Relaxed structures from a DFT study of a Si dangling bond (backed by two Si and one O) near the interface of SiO2 on Si(001)

They can include metastable forms and reference structures, such as a clean host or a free molecule. Learned potentials proposed many of the starting structures, and made any amorphous part.

A reaction's end (H8NO86Si166, net moment 1 μB), relaxed in r2SCAN:
261
Lattice="12.1738 0 0 0 12.1738 0 -0.3008 0.1299 29.8115" pbc="T T T"
O 0.979 8.322 -0.002
O 5.984 6.066 0.102
Si 9.367 11.242 0.113
O 3.819 1.38 0.212
Si 2.473 8.946 0.402
Si 2.268 0.916 0.538
O 10.424 10.08 0.478
Si 4.494 5.548 0.636
Si 11.742 7.673 0.632
Si 7.122 10.559 0.628
Si 5.296 1.913 0.701
Si 11.915 3.901 0.727
Si 7.468 6.616 0.679
Si 9.568 3.276 0.891
O 9.887 0.297 1.014
Si 2.329 10.975 1.68
Si 3.527 7.334 1.822
Si 6.12 0.071 1.924
Si 1.121 2.426 1.946
Si 7.208 8.585 1.936
Si 10.916 9.424 1.923
Si 8.42 4.958 2.033
Si 12.11 5.86 1.979
Si 4.827 3.73 2.068
Si 9.668 1.388 2.219
Si 4.179 11.551 3.145
Si 5.33 8.002 3.242
Si 0.521 10.41 3.162
Si 2.924 3.132 3.313
Si 1.772 6.632 3.256
Si 9.048 9.085 3.329
Si 7.811 0.68 3.433
Si 11.588 1.774 3.447
Si 6.649 4.276 3.408
Si 10.255 5.546 3.383
Si 1.128 8.54 4.54
Si 3.548 1.21 4.56
Si 5.996 6.17 4.64
Si 4.754 9.796 4.629
Si 10.88 3.67 4.69
Si 2.367 4.909 4.72
Si 8.447 10.952 4.668
Si -0.045 12.1 4.721
Si 7.207 2.473 4.785
Si 9.656 7.333 4.757
Si 1.782 0.598 6.017
Si 5.334 1.823 6.016
Si 0.523 4.296 6.044
Si 4.204 5.519 6.036
Si 11.525 7.961 6.016
Si 2.932 9.147 5.97
Si 6.599 10.357 6.008
Si 10.264 11.546 6.045
Si 9.068 3.062 6.074
Si 7.804 6.725 6.056
Si 9.67 1.218 7.394
Si 1.142 2.444 7.365
Si 4.774 3.664 7.376
Si 8.43 4.891 7.408
Si -0.074 6.125 7.388
Si 3.568 7.345 7.375
Si 7.207 8.547 7.407
Si 10.878 9.744 7.417
Si 2.355 10.952 7.381
Si 5.987 12.183 7.373
Si 7.823 0.624 8.729
Si 11.494 1.845 8.741
Si 2.955 3.067 8.735
Si 6.598 4.257 8.748
Si 10.269 5.51 8.745
Si 1.753 6.717 8.742
Si 4.174 11.561 8.74
Si 5.389 7.928 8.764
Si 9.043 9.129 8.772
Si 0.527 10.379 8.759
Si 3.561 1.232 10.083
Si 7.228 2.445 10.105
Si 10.894 3.68 10.103
Si 2.369 4.891 10.104
Si 5.985 6.075 10.123
Si 9.635 7.287 10.138
Si 1.116 8.53 10.096
Si 4.782 9.755 10.113
Si 8.434 10.983 10.098
Si -0.077 12.215 10.115
Si 5.388 1.834 11.439
Si 2.942 9.13 11.437
Si 1.748 0.646 11.474
Si 9.055 3.086 11.457
Si 0.567 4.267 11.464
Si 4.167 5.483 11.51
Si 7.809 6.656 11.503
Si 11.473 7.898 11.47
Si 6.607 10.386 11.458
Si 10.257 11.609 11.454
Si 9.675 1.285 12.813
Si 4.801 3.628 12.841
Si -0.042 6.064 12.835
Si 3.524 7.337 12.839
Si 7.175 8.527 12.774
Si 10.831 9.747 12.768
Si 2.323 10.948 12.77
Si 5.992 12.217 12.826
Si 1.193 2.476 12.873
Si 8.438 4.837 12.92
Si 8.978 9.167 14.097
Si 0.496 10.304 14.1
Si 4.133 11.547 14.129
Si 7.827 0.736 14.161
Si 11.513 1.872 14.174
Si 10.332 5.472 14.198
Si 1.745 6.68 14.248
Si 5.355 7.978 14.157
Si 3.05 3.005 14.282
Si 6.564 4.218 14.277
Si 9.723 7.372 15.418
Si 8.347 11.026 15.407
Si -0.121 12.136 15.413
Si 5.969 6.171 15.478
Si 3.577 1.095 15.624
Si 2.531 4.891 15.599
Si 1.063 8.524 15.556
Si 4.756 9.778 15.554
Si 7.136 2.387 15.744
Si 10.982 3.429 15.896
Si 7.928 6.62 16.637
Si 10.235 11.414 16.697
Si 1.75 0.117 16.803
Si 2.814 9.368 16.835
Si 6.429 10.923 16.764
H 11.077 2.249 16.894
Si 8.816 3.573 16.947
Si 11.259 8.431 16.858
Si 5.531 1.038 16.988
Si 0.746 4.335 16.969
Si 4.318 5.587 17.024
O 8.241 5.095 17.136
O 10.742 9.931 17.172
O 2.297 10.837 17.341
O 0.43 5.809 17.592
H 4.809 4.369 17.737
O 7.838 7.666 17.888
N 9.799 0.257 17.984
O 1.237 0.829 18.18
O 3.064 8.444 18.183
O 6.886 10.194 18.183
O 1.177 3.442 18.275
O 11.341 7.849 18.386
O 9.083 3.169 18.513
H 8.95 12.251 18.5
H 10.487 0.699 18.573
Si 4.145 7.321 18.662
Si 11.722 6.354 18.83
Si 7.028 8.704 18.814
O 10.391 5.46 18.955
O 5.537 8.101 18.975
Si 1.62 2.114 19.072
Si 4.649 1.318 19.209
O 3.227 2.132 19.287
Si 9.658 4.193 19.631
O 4.402 11.99 19.818
O 3.72 6.731 20.14
O 5.666 2.129 20.18
O 0.415 6.335 20.175
O 7.843 8.835 20.201
O 0.799 1.984 20.466
O 10.768 3.413 20.474
O 8.468 4.756 20.536
H 2.164 11.032 20.558
O 6.076 5.741 20.812
Si 3.493 11.39 21.048
O 8.035 1.495 21.087
H 2.406 7.973 21.099
O 8.719 11.165 21.126
O 10.61 0.881 21.151
Si 11.549 2.217 21.195
Si 4.703 6.367 21.399
Si 6.577 2.045 21.512
Si 8.126 9.712 21.531
Si 7.272 4.966 21.571
Si 9.127 0.452 21.667
Si 0.539 6.941 21.663
O 4.201 10.09 21.698
O 1.717 8.039 21.767
O 6.743 3.535 22.117
O 11.319 7.645 22.061
O 3.375 0.36 22.192
O 5.065 7.703 22.219
O 3.998 5.247 22.323
O 6.725 9.832 22.316
O 9.204 9.048 22.514
O 5.887 1.09 22.635
O 0.784 5.671 22.636
Si 5.242 9.263 22.601
O 11.773 2.681 22.725
O 7.732 5.865 22.839
Si 4.357 1.143 23.203
O 3.912 2.689 23.163
O 9.954 4.594 23.21
Si 10.395 8.246 23.226
O 9.035 0.532 23.279
Si 3.877 4.235 23.581
Si 10.989 3.534 23.859
Si 8.948 5.67 23.89
O 9.737 7.057 24.119
Si 1.08 5.309 24.174
O 11.295 9.161 24.221
O 4.998 9.437 24.202
O 2.453 4.49 24.289
O 11.311 0.251 24.457
Si 9.859 0.942 24.6
O 4.262 0.456 24.674
O -0.1 4.345 24.743
O 5.047 4.516 24.673
O 10.094 2.532 24.753
O 1.159 6.675 25.019
O 1.712 11.997 24.956
O 4.81 7.056 25.132
O 8.416 5.112 25.299
Si 5.447 8.505 25.455
O 7.074 8.485 25.602
Si 0.235 12.164 25.601
Si 11.191 9.384 25.832
Si 3.103 12.279 25.753
O 9.079 0.446 25.902
Si 4.951 5.621 25.855
O 9.599 9.428 26.099
O -0.233 10.758 26.295
Si 1.133 7.38 26.471
O 2.277 8.525 26.497
O 0.327 1.324 26.558
O 11.879 8.14 26.629
Si 8.083 9.259 26.617
O 2.924 1.396 26.726
O 6.284 5.745 26.748
O 3.328 11.006 26.721
Si 7.751 5.07 26.762
O 3.68 5.25 26.76
O 7.463 10.746 26.806
O 4.834 8.974 26.884
O 7.45 3.546 27.189
Si 8.283 12.089 27.182
Si 3.338 9.482 27.253
Si 1.57 1.928 27.453
O 1.758 3.549 27.612
O 1.391 6.208 27.582
O 7.269 1.026 27.752
Si 2.482 5.007 27.807
O 8.728 5.862 27.786
O 8.177 8.466 28.02
Si 7.284 2.504 28.404
O 9.326 11.721 28.36
Si 8.743 7.152 28.801
O 3.028 9.386 28.841
O 1.28 1.205 28.877
H -0.158 4.268 29.13
O 5.893 2.6 29.243
H 6.037 10.472 29.194
O 8.565 2.78 29.346
O 3.165 5.155 29.27
O 10.277 7.421 29.32

A reaction's end (H8NO86Si166, net moment 1 μB), relaxed in r2SCAN:
261
Lattice="12.1738 0 0 0 12.1738 0 -0.3008 0.1299 29.8115" pbc="T T T"
O 0.976 8.323 -0.002
O 5.98 6.067 0.1
Si 9.366 11.243 0.113
O 3.814 1.382 0.209
Si 2.47 8.946 0.405
Si 2.264 0.917 0.538
O 10.425 10.082 0.477
Si 4.491 5.549 0.636
Si 11.738 7.673 0.631
Si 7.121 10.56 0.628
Si 5.291 1.915 0.699
Si 11.913 3.903 0.726
Si 7.465 6.615 0.676
Si 9.566 3.278 0.89
O 9.887 0.299 1.012
Si 2.328 10.977 1.68
Si 3.526 7.335 1.822
Si 6.118 0.073 1.922
Si 1.12 2.429 1.944
Si 7.208 8.585 1.934
Si 10.915 9.426 1.922
Si 8.419 4.96 2.032
Si 12.11 5.862 1.978
Si 4.826 3.732 2.067
Si 9.668 1.389 2.217
Si 4.179 11.554 3.144
Si 5.33 8.004 3.24
Si 0.521 10.412 3.162
Si 2.923 3.135 3.311
Si 1.771 6.635 3.256
Si 9.047 9.088 3.329
Si 7.81 0.683 3.43
Si 11.588 1.778 3.445
Si 6.648 4.278 3.407
Si 10.254 5.55 3.381
Si 1.13 8.543 4.539
Si 3.55 1.215 4.558
Si 5.998 6.173 4.638
Si 4.755 9.799 4.627
Si 10.881 3.674 4.688
Si 2.369 4.911 4.718
Si 8.447 10.956 4.666
Si -0.043 12.105 4.718
Si 7.209 2.476 4.784
Si 9.659 7.337 4.756
Si 1.785 0.603 6.013
Si 5.336 1.828 6.016
Si 0.525 4.301 6.041
Si 4.206 5.522 6.034
Si 11.528 7.965 6.016
Si 2.933 9.15 5.97
Si 6.598 10.362 6.008
Si 10.266 11.552 6.042
Si 9.069 3.066 6.073
Si 7.806 6.729 6.054
Si 9.672 1.223 7.393
Si 1.145 2.45 7.36
Si 4.78 3.67 7.376
Si 8.434 4.897 7.407
Si -0.068 6.129 7.387
Si 3.569 7.345 7.373
Si 7.21 8.552 7.404
Si 10.884 9.752 7.412
Si 2.36 10.96 7.378
Si 5.987 12.188 7.375
Si 7.824 0.631 8.728
Si 11.498 1.851 8.735
Si 2.958 3.073 8.73
Si 10.274 5.516 8.742
Si 1.758 6.719 8.746
Si 4.174 11.568 8.745
Si 6.606 4.264 8.751
Si 5.392 7.928 8.758
Si 9.047 9.142 8.765
Si 0.534 10.388 8.754
Si -0.073 0.049 10.112
Si 3.557 1.244 10.086
Si 7.234 2.45 10.107
Si 10.9 3.685 10.098
Si 2.378 4.889 10.109
Si 5.993 6.084 10.126
Si 9.644 7.303 10.125
Si 1.126 8.542 10.089
Si 4.787 9.752 10.105
Si 8.436 10.992 10.097
Si 5.388 1.843 11.436
Si 2.955 9.126 11.434
Si 1.744 0.657 11.481
Si 9.065 3.091 11.456
Si 0.569 4.268 11.464
Si 4.182 5.479 11.517
Si 7.822 6.681 11.495
Si 11.48 7.923 11.456
Si 6.608 10.383 11.452
Si 10.26 11.623 11.451
Si 9.674 1.29 12.823
Si -0.026 6.094 12.801
Si 3.543 7.332 12.843
Si 7.197 8.544 12.787
Si 10.833 9.767 12.765
Si 2.338 10.951 12.756
Si 5.976 12.211 12.804
Si 1.176 2.48 12.894
Si 4.823 3.623 12.864
Si 8.457 4.863 12.894
Si 7.804 0.712 14.124
Si 8.993 9.205 14.124
Si 0.512 10.315 14.076
Si 4.133 11.547 14.131
Si 11.488 1.888 14.225
Si 10.361 5.497 14.17
Si 1.751 6.68 14.238
Si 5.378 7.97 14.159
Si 3.046 3.005 14.285
Si 6.617 4.237 14.265
Si 9.737 7.392 15.401
Si -0.1 12.128 15.413
Si 5.989 6.157 15.492
Si 1.074 8.53 15.535
Si 4.776 9.772 15.546
Si 8.358 11.066 15.455
Si 3.568 1.099 15.628
Si 10.914 3.712 15.641
Si 2.506 4.881 15.606
Si 7.284 2.219 15.924
Si 7.949 6.665 16.639
H 8.276 1.304 16.709
Si 10.286 11.429 16.726
Si 1.761 0.09 16.809
Si 11.278 8.429 16.848
Si 2.836 9.345 16.816
Si 6.411 10.938 16.786
Si 8.893 3.666 16.94
Si 0.679 4.313 16.933
Si 5.493 1.029 17.01
Si 4.314 5.563 17.02
O 8.328 5.176 17.2
O 10.741 9.92 17.163
O 2.32 10.811 17.325
O 0.408 5.764 17.619
H 4.802 4.34 17.725
O 7.857 7.744 17.858
N 10.112 0.271 18.071
O 1.247 0.742 18.219
O 1.033 3.33 18.192
O 3.076 8.419 18.164
O 6.831 10.218 18.218
O 11.395 7.863 18.378
H 9.227 0.483 18.501
O 9.222 3.202 18.476
H 10.88 0.395 18.713
Si 4.15 7.295 18.658
Si 7.016 8.723 18.818
Si 11.754 6.376 18.862
O 5.548 8.064 18.968
Si 1.574 2.079 19.054
O 10.403 5.535 19.074
Si 4.594 1.331 19.212
O 3.183 2.175 19.255
Si 9.688 4.215 19.655
O 4.317 12.011 19.825
O 3.717 6.719 20.138
O 5.614 2.131 20.192
O 0.496 6.386 20.175
O 7.83 8.84 20.207
O 0.774 1.972 20.461
O 10.775 3.444 20.532
O 8.425 4.694 20.508
H 2.123 10.997 20.609
O 6.065 5.726 20.819
O 7.995 1.473 21.067
H 2.414 8.045 21.148
Si 3.453 11.386 21.07
O 10.584 0.895 21.157
Si 11.539 2.218 21.215
O 8.722 11.157 21.158
Si 4.694 6.361 21.401
Si 6.544 2.031 21.51
Si 8.122 9.703 21.543
Si 7.258 4.939 21.567
Si 9.103 0.458 21.672
Si 0.571 6.952 21.683
O 4.203 10.097 21.698
O 1.752 8.041 21.846
O 6.722 3.515 22.128
O 11.336 7.643 22.056
O 3.336 0.352 22.218
O 5.057 7.702 22.214
O 3.988 5.245 22.331
O 6.723 9.822 22.334
O 9.201 9.019 22.511
O 5.859 1.068 22.631
O 0.786 5.665 22.64
Si 5.235 9.26 22.604
O 11.784 2.656 22.751
O 7.744 5.842 22.822
Si 4.336 1.134 23.212
O 3.903 2.684 23.169
O 9.957 4.568 23.212
Si 10.401 8.23 23.221
O 9.012 0.573 23.283
Si 3.873 4.23 23.587
Si 10.997 3.522 23.875
Si 8.953 5.651 23.882
O 9.749 7.034 24.108
Si 1.08 5.308 24.181
O 11.291 9.15 24.22
O 4.982 9.431 24.203
O 2.451 4.486 24.3
O 11.29 0.238 24.461
Si 9.846 0.946 24.608
O 4.251 0.452 24.685
O 5.045 4.51 24.676
O 10.104 2.531 24.782
O -0.099 4.346 24.753
O 1.157 6.676 25.019
O 1.698 11.993 24.959
O 4.802 7.049 25.136
O 8.41 5.106 25.292
Si 5.436 8.501 25.456
O 7.064 8.483 25.6
Si 0.221 12.158 25.602
Si 11.182 9.376 25.83
Si 3.089 12.275 25.759
O 9.059 0.444 25.902
Si 4.947 5.614 25.859
O 9.589 9.422 26.091
O -0.243 10.75 26.296
Si 1.125 7.378 26.473
O 2.266 8.525 26.503
O 0.314 1.318 26.559
O 11.868 8.133 26.629
Si 8.074 9.255 26.615
O 2.91 1.394 26.728
O 6.283 5.74 26.749
O 3.316 11.005 26.727
Si 7.75 5.064 26.758
O 3.678 5.243 26.766
O 7.454 10.741 26.811
O 4.825 8.971 26.885
O 7.45 3.54 27.185
Si 8.272 12.085 27.186
Si 3.33 9.479 27.257
Si 1.557 1.925 27.454
O 1.748 3.546 27.613
O 1.386 6.205 27.581
O 7.26 1.021 27.761
Si 2.476 5.003 27.809
O 8.728 5.857 27.781
O 8.173 8.46 28.017
Si 7.28 2.503 28.404
O 9.322 11.719 28.359
Si 8.741 7.147 28.797
O 3.026 9.384 28.846
O 1.27 1.204 28.879
H -0.162 4.273 29.128
O 5.888 2.606 29.241
H 6.037 10.473 29.194
O 8.559 2.781 29.346
O 3.158 5.154 29.273
O 10.273 7.419 29.32

A reaction's end (H8NO86Si166, net moment 1 μB), relaxed in r2SCAN:
261
Lattice="12.1738 0 0 0 12.1738 0 -0.3008 0.1299 29.8115" pbc="T T T"
O 0.976 8.324 0.001
O 5.982 6.072 0.098
Si 9.366 11.242 0.122
O 3.82 1.388 0.207
Si 2.47 8.944 0.412
Si 2.271 0.923 0.546
O 10.427 10.082 0.482
Si 4.494 5.555 0.638
Si 11.737 7.673 0.631
Si 7.122 10.563 0.631
Si 5.299 1.924 0.69
Si 11.919 3.904 0.729
Si 7.47 6.617 0.667
Si 9.571 3.282 0.89
O 9.89 0.3 1.016
Si 2.332 10.979 1.681
Si 3.528 7.337 1.829
Si 6.122 0.081 1.918
Si 7.212 8.585 1.931
Si 10.918 9.425 1.926
Si 1.125 2.433 1.952
Si 8.424 4.965 2.029
Si 12.112 5.863 1.978
Si 4.831 3.736 2.065
Si 9.671 1.394 2.218
Si 4.184 11.559 3.142
Si 5.335 8.007 3.241
Si 0.524 10.414 3.162
Si 2.93 3.14 3.313
Si 1.772 6.637 3.258
Si 9.048 9.089 3.329
Si 7.812 0.687 3.429
Si 11.59 1.781 3.448
Si 6.653 4.282 3.404
Si 10.257 5.552 3.381
Si 1.133 8.546 4.54
Si 3.553 1.218 4.557
Si 6.002 6.176 4.638
Si 4.761 9.803 4.625
Si 10.884 3.677 4.69
Si 2.373 4.915 4.72
Si 8.449 10.959 4.665
Si -0.042 12.106 4.719
Si 7.212 2.48 4.783
Si 9.661 7.339 4.756
Si 1.787 0.606 6.012
Si 5.339 1.831 6.014
Si 0.529 4.303 6.042
Si 4.21 5.526 6.034
Si 11.53 7.969 6.015
Si 2.939 9.153 5.967
Si 6.603 10.366 6.007
Si 10.267 11.554 6.042
Si 9.072 3.069 6.073
Si 7.809 6.731 6.054
Si 9.674 1.225 7.393
Si 1.148 2.45 7.361
Si 4.782 3.671 7.374
Si 8.435 4.899 7.407
Si -0.065 6.133 7.384
Si 3.576 7.352 7.372
Si 7.213 8.555 7.402
Si 10.885 9.753 7.413
Si 2.365 10.962 7.375
Si 5.992 12.192 7.373
Si 7.827 0.634 8.729
Si 11.5 1.854 8.736
Si 2.962 3.073 8.731
Si 6.605 4.264 8.749
Si 10.277 5.519 8.739
Si 1.761 6.723 8.739
Si 4.179 11.569 8.741
Si 5.398 7.933 8.76
Si 9.048 9.141 8.767
Si 0.537 10.391 8.75
Si -0.068 0.05 10.109
Si 3.568 1.242 10.085
Si 7.235 2.454 10.109
Si 10.901 3.69 10.096
Si 2.376 4.893 10.1
Si 5.99 6.083 10.121
Si 9.643 7.3 10.127
Si 1.131 8.546 10.085
Si 4.795 9.761 10.107
Si 8.439 10.993 10.096
Si 5.394 1.841 11.443
Si 11.486 7.922 11.448
Si 2.959 9.132 11.432
Si 10.265 11.623 11.445
Si 1.752 0.658 11.473
Si 9.067 3.098 11.457
Si 0.57 4.274 11.46
Si 4.173 5.482 11.508
Si 7.819 6.665 11.494
Si 6.614 10.393 11.459
Si 9.687 1.292 12.81
Si 4.804 3.631 12.849
Si -0.03 6.097 12.802
Si 3.534 7.333 12.837
Si 7.187 8.532 12.77
Si 10.841 9.764 12.756
Si 2.354 10.959 12.755
Si 5.997 12.22 12.829
Si 1.194 2.485 12.88
Si 8.448 4.856 12.912
Si 5.373 7.959 14.148
Si 8.995 9.18 14.094
Si 0.52 10.314 14.067
Si 4.14 11.565 14.141
Si 7.837 0.752 14.151
Si 11.504 1.901 14.194
Si 10.36 5.503 14.18
Si 1.743 6.686 14.241
Si 3.049 2.999 14.289
Si 6.582 4.213 14.276
Si 9.721 7.396 15.426
Si 8.344 11.041 15.396
Si -0.057 12.158 15.387
Si 5.978 6.155 15.487
Si 1.061 8.539 15.544
Si 4.761 9.757 15.523
Si 10.941 3.704 15.63
Si 2.506 4.885 15.601
Si 3.626 1.12 15.653
Si 7.159 2.388 15.75
Si 7.944 6.594 16.647
Si 10.3 11.416 16.609
Si 6.409 10.903 16.741
Si 1.803 0.11 16.799
Si 2.832 9.348 16.812
Si 8.908 3.565 16.872
Si 0.691 4.314 16.937
Si 11.264 8.449 16.866
Si 5.605 1.021 17.041
Si 4.307 5.567 17.017
O 8.312 5.073 17.127
O 10.744 9.956 17.205
O 2.336 10.82 17.317
O 0.37 5.763 17.611
H 4.794 4.343 17.724
O 7.847 7.605 17.926
H 8.601 0.382 17.997
O 6.87 10.133 18.139
O 1.275 0.762 18.2
O 1.069 3.351 18.205
O 3.069 8.422 18.16
O 9.263 3.142 18.426
O 11.362 7.862 18.389
N 7.759 0.661 18.503
Si 4.137 7.295 18.656
Si 7.02 8.666 18.81
Si 11.711 6.364 18.855
H 7.998 1.512 18.993
O 5.532 8.064 18.983
Si 1.597 2.083 19.055
O 10.352 5.525 19.051
Si 4.631 1.338 19.22
H 7.596 12.108 19.189
O 3.208 2.167 19.272
Si 9.672 4.179 19.616
O 4.367 12.015 19.843
O 3.697 6.716 20.135
O 5.646 2.126 20.227
O 0.442 6.355 20.174
O 7.83 8.849 20.197
O 0.779 1.967 20.452
O 10.767 3.428 20.5
O 8.374 4.605 20.454
H 2.145 11.023 20.586
O 6.058 5.742 20.791
H 2.411 7.997 21.108
O 8.636 11.202 21.122
Si 3.474 11.391 21.069
O 10.574 0.886 21.168
O 8.022 1.565 21.21
Si 11.537 2.206 21.192
Si 4.683 6.356 21.392
Si 7.248 4.948 21.537
Si 8.11 9.719 21.532
Si 6.532 2.072 21.579
Si 9.101 0.462 21.705
Si 0.55 6.951 21.669
O 4.204 10.089 21.692
O 1.736 8.039 21.793
O 11.329 7.663 22.05
O 3.352 0.34 22.233
O 6.667 3.57 22.168
O 5.039 7.691 22.218
O 3.989 5.23 22.317
O 6.72 9.795 22.339
O 9.231 9.091 22.489
O 0.773 5.678 22.642
Si 5.225 9.248 22.605
O 5.859 1.093 22.686
O 11.78 2.671 22.722
O 7.777 5.877 22.754
Si 4.326 1.135 23.24
O 3.873 2.68 23.186
O 9.967 4.6 23.194
Si 10.402 8.266 23.212
O 9.033 0.468 23.317
Si 3.864 4.232 23.586
Si 10.99 3.529 23.846
Si 8.953 5.68 23.851
O 9.728 7.074 24.089
Si 1.067 5.314 24.181
O 11.299 9.168 24.222
O 4.973 9.429 24.203
O 2.446 4.508 24.298
O 11.321 0.264 24.467
Si 9.862 0.936 24.613
O 4.252 0.454 24.712
O 10.073 2.533 24.725
O -0.106 4.338 24.741
O 5.035 4.511 24.676
O 1.137 6.679 25.026
O 1.709 11.992 24.987
O 4.804 7.05 25.132
O 8.385 5.133 25.253
Si 5.434 8.503 25.456
O 7.062 8.492 25.6
Si 0.231 12.168 25.62
Si 11.181 9.389 25.833
Si 3.095 12.278 25.79
O 9.1 0.461 25.93
Si 4.942 5.617 25.858
O 9.587 9.43 26.083
O -0.25 10.763 26.307
Si 1.119 7.386 26.478
O 2.263 8.531 26.502
O 0.319 1.33 26.574
O 11.865 8.146 26.635
Si 8.074 9.268 26.611
Si 7.751 5.078 26.733
O 6.277 5.737 26.748
O 2.916 1.4 26.754
O 3.671 5.254 26.766
O 7.459 10.758 26.799
O 3.323 11.008 26.757
O 4.824 8.967 26.887
O 7.472 3.552 27.172
Si 8.282 12.095 27.191
Si 3.331 9.476 27.266
Si 1.559 1.936 27.47
O 1.747 3.557 27.621
O 1.382 6.215 27.588
O 8.734 5.881 27.747
O 7.268 1.034 27.755
Si 2.474 5.014 27.814
O 8.175 8.478 28.016
Si 7.289 2.518 28.395
O 9.32 11.716 28.369
Si 8.743 7.155 28.784
O 1.267 1.216 28.893
O 3.03 9.369 28.853
H -0.156 4.272 29.131
O 5.895 2.619 29.231
H 6.043 10.477 29.193
O 8.566 2.793 29.341
O 3.159 5.164 29.276
O 10.273 7.422 29.316
